Relaxed crystal structures

RbCrF4 (P4/mbm), relaxed in r2SCAN+U:
{"group": "P4/mbm", "cell": {"a": 5.267, "c": 6.442}, "sites": [["Rb", "2c", 0, 0.5, 0.5], ["Cr", "2a", 0, 0, 0], ["F", "4g", 0.1831, 0.6831, 0], ["F", "4e", 0, 0, 0.2919]]}

Rb2CrF5 (P4/mmm), relaxed in r2SCAN+U:
{"group": "P4/mmm", "cell": {"a": 6.216, "c": 3.887}, "sites": [["Rb", "2e", 0, 0.5, 0.5], ["Cr", "1a", 0, 0, 0], ["F", "1b", 0, 0, 0.5], ["F", "4j", 0.2159, 0.2159, 0]]}

Rb2MgCrF6 (P4/mmm), relaxed in r2SCAN+U:
{"group": "P4/mmm", "cell": {"a": 4.049, "c": 8.682}, "sites": [["Rb", "2h", 0.5, 0.5, 0.2608], ["Cr", "1a", 0, 0, 0], ["Mg", "1b", 0, 0, 0.5], ["F", "2f", 0, 0.5, 0], ["F", "2e", 0, 0.5, 0.5], ["F", "2g", 0, 0, 0.2695]]}

K2MgCrF6 (P4/mmm), relaxed in r2SCAN+U:
{"group": "P4/mmm", "cell": {"a": 3.992, "c": 8.538}, "sites": [["K", "2h", 0.5, 0.5, 0.265], ["Cr", "1a", 0, 0, 0], ["Mg", "1b", 0, 0, 0.5], ["F", "2f", 0, 0.5, 0], ["F", "2e", 0, 0.5, 0.5], ["F", "2g", 0, 0, 0.2686]]}

K2MgCrF6 (P4/mmm), relaxed in r2SCAN:
{"group": "P4/mmm", "cell": {"a": 3.974, "c": 8.586}, "sites": [["K", "2h", 0.5, 0.5, 0.2659], ["Cr", "1a", 0, 0, 0], ["Mg", "1b", 0, 0, 0.5], ["F", "2f", 0, 0.5, 0], ["F", "2e", 0, 0.5, 0.5], ["F", "2g", 0, 0, 0.2693]]}

K2MgCrF6 (Cmmm), relaxed in r2SCAN+U:
{"group": "Cmmm", "cell": {"a": 8.549, "b": 7.947, "c": 4.005}, "sites": [["K", "4f", 0.25, 0.25, 0.5], ["Cr", "2a", 0, 0, 0], ["Mg", "2b", 0.5, 0, 0], ["F", "2d", 0, 0, 0.5], ["F", "2c", 0.5, 0, 0.5], ["F", "4g", 0.2702, 0, 0], ["F", "4i", 0, 0.2486, 0]]}

NaCrF4 (P21/c), relaxed in r2SCAN+U:
{"group": "P2_1/c", "cell": {"a": 5.928, "b": 4.832, "c": 5.506, "beta": 108.76}, "sites": [["Na", "2d", 0.5, 0, 0.5], ["Cr", "2a", 0, 0, 0], ["F", "4e", 0.8895, 0.2853, 0.1842], ["F", "4e", 0.3063, 0.1511, 0.1014]]}

Ba2CrF6 (I4/mmm), relaxed in r2SCAN+U:
{"group": "I4/mmm", "cell": {"a": 4.263, "c": 15.366}, "sites": [["Ba", "4e", 0, 0, 0.3481], ["Cr", "2a", 0, 0, 0], ["F", "4c", 0, 0.5, 0], ["F", "4e", 0, 0, 0.1262], ["F", "4d", 0, 0.5, 0.25]]}

Sr2CrF6 (I4/mmm), relaxed in r2SCAN+U:
{"group": "I4/mmm", "cell": {"a": 3.889, "c": 17.506}, "sites": [["Sr", "4e", 0, 0, 0.3336], ["Cr", "2a", 0, 0, 0], ["F", "4c", 0, 0.5, 0], ["F", "4e", 0, 0, 0.1313], ["F", "4d", 0, 0.5, 0.25]]}

Rb2MgCrF6 (Cmmm), relaxed in r2SCAN+U:
{"group": "Cmmm", "cell": {"a": 8.736, "b": 8.068, "c": 4.054}, "sites": [["Rb", "4f", 0.25, 0.25, 0.5], ["Cr", "2a", 0, 0, 0], ["Mg", "2b", 0.5, 0, 0], ["F", "2d", 0, 0, 0.5], ["F", "2c", 0.5, 0, 0.5], ["F", "4g", 0.2736, 0, 0], ["F", "4i", 0, 0.2464, 0]]}
